Relaxed structures: P63/mmc Zn(0001) on Cm AlGa3N4(010) [wurtzite (11-20)]

19 cells of Zn(0001) on 2 of AlGa3N4(010), with [8-1-70] along [001]; the film is strained by +3.6% and −4.4% in the plane and +1.3% along its normal. The learned potential PET-MAD placed the film on the substrate, for up to three pairs of terminations. DFT then relaxed up to 6 Å on each side of the interface, with the rest of the substrate held and the rest of the film rigid, and the same atoms of each slab alone.

The interface (Al24Ga72N96Zn95), relaxed in r2SCAN+rVV10:
287
Lattice="-10.9508 0 0 -5.4764 -10.2742 0 0 0 43.2" pbc="T T F"
N -15.55 -9.629 6.904
N -10.075 -9.629 6.904
N -10.048 -4.421 6.946
N -4.573 -4.421 6.946
N -13.671 -7.058 7.012
N -8.196 -7.058 7.012
N -8.239 -1.91 6.96
N -2.764 -1.91 6.96
Ga -9.869 -7.825 7.168
Ga -4.394 -7.825 7.168
Ga -8.414 -5.245 7.153
Ga -2.938 -5.245 7.153
Al -9.859 -2.663 7.187
Al -4.383 -2.663 7.187
Ga -8.394 -0.103 7.156
Ga -2.919 -0.103 7.156
Ga -10.977 -10.272 8.472
Ga -5.502 -10.272 8.472
N -12.781 -9.584 8.512
N -7.306 -9.584 8.512
Al -12.762 -7.685 8.505
Al -7.287 -7.685 8.505
N -10.992 -7.071 8.523
N -5.516 -7.071 8.523
Ga -10.965 -5.12 8.473
Ga -5.49 -5.12 8.473
N -12.778 -4.493 8.514
N -7.302 -4.493 8.514
Ga -7.282 -2.554 8.483
Ga -1.807 -2.554 8.483
N -10.915 -1.951 8.537
N -5.44 -1.951 8.537
Ga -13.69 -10.26 10.13
Ga -8.214 -10.26 10.13
N -15.528 -9.641 10.093
N -10.052 -9.641 10.093
Ga -10.033 -7.693 10.13
Ga -4.557 -7.693 10.13
N -13.644 -7.101 10.111
N -8.168 -7.101 10.111
Ga -8.221 -5.138 10.123
Ga -2.745 -5.138 10.123
N -10.043 -4.46 10.098
N -4.568 -4.46 10.098
Al -10.03 -2.558 10.13
Al -4.554 -2.558 10.13
N -8.238 -1.939 10.106
N -2.763 -1.939 10.106
N -12.769 -9.585 11.686
N -7.293 -9.585 11.686
Al -12.774 -7.687 11.686
Al -7.298 -7.687 11.686
N -10.986 -7.069 11.686
N -5.511 -7.069 11.686
Ga -10.942 -5.117 11.686
Ga -5.466 -5.117 11.686
N -12.775 -4.5 11.686
N -7.3 -4.5 11.686
Ga -7.299 -2.556 11.686
Ga -1.824 -2.556 11.686
N -10.91 -1.962 11.686
N -5.435 -1.962 11.686
Ga -5.476 -0.001 11.686
Ga 0 -0.001 11.686
Ga -13.68 -10.254 13.267
Ga -8.204 -10.254 13.267
N -15.513 -9.637 13.267
N -10.038 -9.637 13.267
Ga -10.037 -7.693 13.267
Ga -4.562 -7.693 13.267
N -13.648 -7.099 13.267
N -8.173 -7.099 13.267
Ga -8.214 -5.138 13.267
Ga -2.738 -5.138 13.267
N -10.03 -4.448 13.267
N -4.555 -4.448 13.267
Al -10.036 -2.55 13.267
Al -4.56 -2.55 13.267
N -8.248 -1.932 13.267
N -2.773 -1.932 13.267
N -12.769 -9.585 14.848
N -7.293 -9.585 14.848
Al -12.774 -7.687 14.848
Al -7.298 -7.687 14.848
N -10.986 -7.069 14.848
N -5.511 -7.069 14.848
Ga -10.942 -5.117 14.848
Ga -5.466 -5.117 14.848
N -12.775 -4.5 14.848
N -7.3 -4.5 14.848
Ga -7.299 -2.556 14.848
Ga -1.824 -2.556 14.848
N -10.91 -1.962 14.848
N -5.435 -1.962 14.848
Ga -5.476 -0.001 14.848
Ga 0 -0.001 14.848
Ga -13.68 -10.254 16.429
Ga -8.204 -10.254 16.429
N -15.513 -9.637 16.429
N -10.038 -9.637 16.429
Ga -10.037 -7.693 16.429
Ga -4.562 -7.693 16.429
N -13.648 -7.099 16.429
N -8.173 -7.099 16.429
Ga -8.214 -5.138 16.429
Ga -2.738 -5.138 16.429
N -10.03 -4.448 16.429
N -4.555 -4.448 16.429
Al -10.036 -2.55 16.429
Al -4.56 -2.55 16.429
N -8.248 -1.932 16.429
N -2.773 -1.932 16.429
N -12.769 -9.585 18.009
N -7.293 -9.585 18.009
Al -12.774 -7.687 18.009
Al -7.298 -7.687 18.009
N -10.986 -7.069 18.009
N -5.511 -7.069 18.009
Ga -10.942 -5.117 18.009
Ga -5.466 -5.117 18.009
N -12.775 -4.5 18.009
N -7.3 -4.5 18.009
Ga -7.299 -2.556 18.009
Ga -1.824 -2.556 18.009
N -10.91 -1.962 18.009
N -5.435 -1.962 18.009
Ga -5.476 -0.001 18.009
Ga 0 -0.001 18.009
Ga -13.678 -10.257 19.59
Ga -8.207 -10.257 19.586
N -15.513 -9.639 19.595
N -10.04 -9.642 19.602
Ga -10.039 -7.7 19.583
Ga -4.563 -7.697 19.583
N -13.656 -7.097 19.581
N -8.182 -7.097 19.584
Ga -8.214 -5.139 19.585
Ga -2.74 -5.138 19.585
N -10.029 -4.453 19.585
N -4.555 -4.453 19.591
Al -10.035 -2.553 19.579
Al -4.562 -2.551 19.586
N -8.248 -1.932 19.587
N -2.774 -1.932 19.585
N -10.923 -1.96 21.139
N -5.45 -1.959 21.15
N -12.762 -9.589 21.162
N -7.298 -9.589 21.16
Al -12.772 -7.691 21.151
Al -7.302 -7.693 21.153
N -10.982 -7.075 21.154
N -5.519 -7.073 21.152
Ga -10.946 -5.125 21.16
Ga -5.465 -5.122 21.176
N -12.777 -4.502 21.159
N -7.29 -4.502 21.15
Ga -7.301 -2.561 21.169
Ga -1.828 -2.561 21.162
Ga -5.473 -0.003 21.2
Ga -0.004 -0.006 21.178
Ga -8.219 -10.247 22.746
Ga -10.037 -7.707 22.742
Ga -4.568 -7.705 22.723
N -13.688 -7.085 22.712
N -8.186 -7.087 22.745
Ga -8.183 -5.126 22.742
Ga -2.754 -5.133 22.747
N -9.99 -4.443 22.719
Al -4.601 -2.551 22.736
Al -10.039 -2.549 22.711
N -8.257 -1.939 22.748
N -2.827 -1.909 22.719
Ga -8.182 -0.002 22.747
N -15.482 -9.641 22.756
N -10.044 -9.636 22.813
N -4.561 -4.449 22.765
N -7.204 -9.54 24.213
Al -12.785 -7.715 24.219
Al -7.212 -7.7 24.22
N -11.069 -7.014 24.19
N -12.711 -4.445 24.21
N -11.01 -1.931 24.179
N -12.747 -9.568 24.284
N -5.49 -7.063 24.285
Ga -10.922 -5.106 24.267
N -7.281 -4.515 24.306
Ga -1.879 -2.531 24.266
N -5.492 -1.946 24.263
Ga -5.439 -5.113 24.392
Ga -7.347 -2.567 24.376
Ga -10.892 -0.017 24.352
Ga -5.471 -0.017 24.451
Zn -10.511 -2.809 25.873
Zn -4.541 -2.617 25.889
Zn -13.685 -9.925 25.974
Zn -7.738 -9.94 26.021
Zn -4.598 -7.664 25.95
Zn -10.701 -7.482 26.026
Zn -8.325 -4.866 25.957
Zn -13.079 -4.581 26.13
Zn -8.365 -2.106 26.712
Zn -4.423 -5.025 26.806
Zn -13.288 -7.116 26.859
Zn -2.175 -2.03 26.945
Zn -15.988 -10.21 26.989
Zn -9.984 -9.696 26.954
Zn -8.491 -7.604 27.057
Zn -10.588 -5.075 27.103
Zn -6.603 -6.172 27.301
Zn -6.195 -1.079 27.341
Zn -6.467 -3.615 27.513
Zn -10.76 -2.159 28.3
Zn -7.23 -10.23 28.504
Zn -11.236 -7.219 28.5
Zn -4.559 -6.927 28.562
Zn -13.298 -5.263 28.658
Zn -8.42 -0.432 28.704
Zn -4.042 -1.133 29.104
Zn -9.003 -6.035 29.316
Zn -4.368 -3.779 29.307
Zn -8.696 -3.328 29.268
Zn -11.551 -9.742 29.376
Zn -9.226 -8.73 29.425
Zn -13.514 -8.134 29.43
Zn -6.909 -7.675 29.401
Zn -15.904 -9.353 29.477
Zn -11.035 -4.448 29.535
Zn -2.04 -2.708 29.471
Zn -6.592 -5.008 29.618
Zn -6.443 -2.161 29.635
Zn -8.755 -10.162 31.715
Zn -13.078 -9.621 31.715
Zn -6.45 -9.08 31.715
Zn -10.772 -8.539 31.715
Zn -15.095 -7.998 31.715
Zn -8.467 -7.458 31.715
Zn -12.79 -6.917 31.715
Zn -6.161 -6.376 31.715
Zn -10.484 -5.835 31.715
Zn -3.856 -5.295 31.715
Zn -8.178 -4.754 31.715
Zn -12.501 -4.213 31.715
Zn -5.873 -3.673 31.715
Zn -10.195 -3.132 31.715
Zn -3.567 -2.591 31.715
Zn -7.89 -2.05 31.715
Zn -1.262 -1.51 31.715
Zn -5.585 -0.969 31.715
Zn -9.907 -0.428 31.715
Zn -11.619 -9.783 34.027
Zn -4.99 -9.242 34.027
Zn -9.313 -8.701 34.027
Zn -13.636 -8.161 34.027
Zn -7.008 -7.62 34.027
Zn -11.33 -7.079 34.027
Zn -4.702 -6.538 34.027
Zn -9.025 -5.998 34.027
Zn -13.347 -5.457 34.027
Zn -6.719 -4.916 34.027
Zn -11.042 -4.375 34.027
Zn -4.413 -3.835 34.027
Zn -8.736 -3.294 34.027
Zn -2.108 -2.753 34.027
Zn -6.431 -2.212 34.027
Zn -10.753 -1.672 34.027
Zn -4.125 -1.131 34.027
Zn -8.448 -0.59 34.027
Zn -1.82 -0.049 34.027
Zn -8.787 -10.144 36.425
Zn -13.109 -9.603 36.425
Zn -6.481 -9.062 36.425
Zn -10.804 -8.522 36.425
Zn -15.126 -7.981 36.425
Zn -8.498 -7.44 36.425
Zn -12.821 -6.899 36.425
Zn -6.193 -6.359 36.425
Zn -10.515 -5.818 36.425
Zn -3.887 -5.277 36.425
Zn -8.21 -4.736 36.425
Zn -12.532 -4.196 36.425
Zn -5.904 -3.655 36.425
Zn -10.227 -3.114 36.425
Zn -3.599 -2.573 36.425
Zn -7.921 -2.033 36.425
Zn -1.293 -1.492 36.425
Zn -5.616 -0.951 36.425
Zn -9.938 -0.41 36.425

The strained slab of P63/mmc Zn(0001) alone (Zn95), relaxed in r2SCAN+rVV10:
95
Lattice="-10.9508 0 0 -5.4764 -10.2742 0 0 0 23.04" pbc="T T F"
Zn -8.779 -10.198 6.819
Zn -13.101 -9.662 6.84
Zn -6.473 -9.12 6.824
Zn -10.796 -8.576 6.818
Zn -15.118 -8.039 6.825
Zn -8.489 -7.496 6.826
Zn -12.814 -6.956 6.822
Zn -6.184 -6.416 6.822
Zn -10.508 -5.875 6.816
Zn -3.878 -5.335 6.817
Zn -8.202 -4.793 6.821
Zn -12.526 -4.25 6.824
Zn -5.896 -3.714 6.822
Zn -10.22 -3.173 6.82
Zn -3.592 -2.63 6.822
Zn -7.913 -2.091 6.819
Zn -1.286 -1.548 6.824
Zn -5.606 -1.008 6.817
Zn -9.931 -0.47 6.821
Zn -11.615 -9.835 9.206
Zn -4.987 -9.296 9.212
Zn -9.311 -8.751 9.21
Zn -13.633 -8.212 9.216
Zn -7.004 -7.671 9.213
Zn -11.327 -7.13 9.212
Zn -4.7 -6.585 9.212
Zn -9.023 -6.049 9.211
Zn -13.344 -5.51 9.21
Zn -6.718 -4.965 9.21
Zn -11.038 -4.426 9.21
Zn -4.409 -3.886 9.212
Zn -8.733 -3.344 9.21
Zn -2.106 -2.804 9.211
Zn -6.426 -2.266 9.211
Zn -10.75 -1.725 9.213
Zn -4.123 -1.181 9.212
Zn -8.444 -0.645 9.215
Zn -1.818 -0.1 9.211
Zn -8.754 -10.213 11.513
Zn -13.076 -9.672 11.513
Zn -6.448 -9.132 11.513
Zn -10.771 -8.591 11.513
Zn -15.093 -8.05 11.513
Zn -8.465 -7.509 11.513
Zn -12.788 -6.968 11.513
Zn -6.16 -6.428 11.513
Zn -10.482 -5.887 11.513
Zn -3.854 -5.346 11.513
Zn -8.177 -4.806 11.513
Zn -12.499 -4.265 11.513
Zn -5.871 -3.724 11.513
Zn -10.194 -3.183 11.513
Zn -3.566 -2.643 11.513
Zn -7.888 -2.102 11.513
Zn -1.26 -1.561 11.513
Zn -5.583 -1.02 11.513
Zn -9.905 -0.479 11.513
Zn -11.617 -9.834 13.825
Zn -4.989 -9.294 13.825
Zn -9.311 -8.753 13.825
Zn -13.634 -8.212 13.825
Zn -7.006 -7.671 13.825
Zn -11.329 -7.131 13.825
Zn -4.7 -6.59 13.825
Zn -9.023 -6.049 13.825
Zn -13.346 -5.508 13.825
Zn -6.717 -4.968 13.825
Zn -11.04 -4.427 13.825
Zn -4.412 -3.886 13.825
Zn -8.735 -3.345 13.825
Zn -2.106 -2.805 13.825
Zn -6.429 -2.264 13.825
Zn -10.752 -1.723 13.825
Zn -4.123 -1.182 13.825
Zn -8.446 -0.642 13.825
Zn -1.818 -0.101 13.825
Zn -8.785 -10.195 16.224
Zn -13.107 -9.655 16.224
Zn -6.479 -9.114 16.224
Zn -10.802 -8.573 16.224
Zn -15.124 -8.032 16.224
Zn -8.496 -7.492 16.224
Zn -12.819 -6.951 16.224
Zn -6.191 -6.41 16.224
Zn -10.513 -5.869 16.224
Zn -3.885 -5.329 16.224
Zn -8.208 -4.788 16.224
Zn -12.531 -4.247 16.224
Zn -5.902 -3.706 16.224
Zn -10.225 -3.166 16.224
Zn -3.597 -2.625 16.224
Zn -7.92 -2.084 16.224
Zn -1.291 -1.543 16.224
Zn -5.614 -1.003 16.224
Zn -9.937 -0.462 16.224
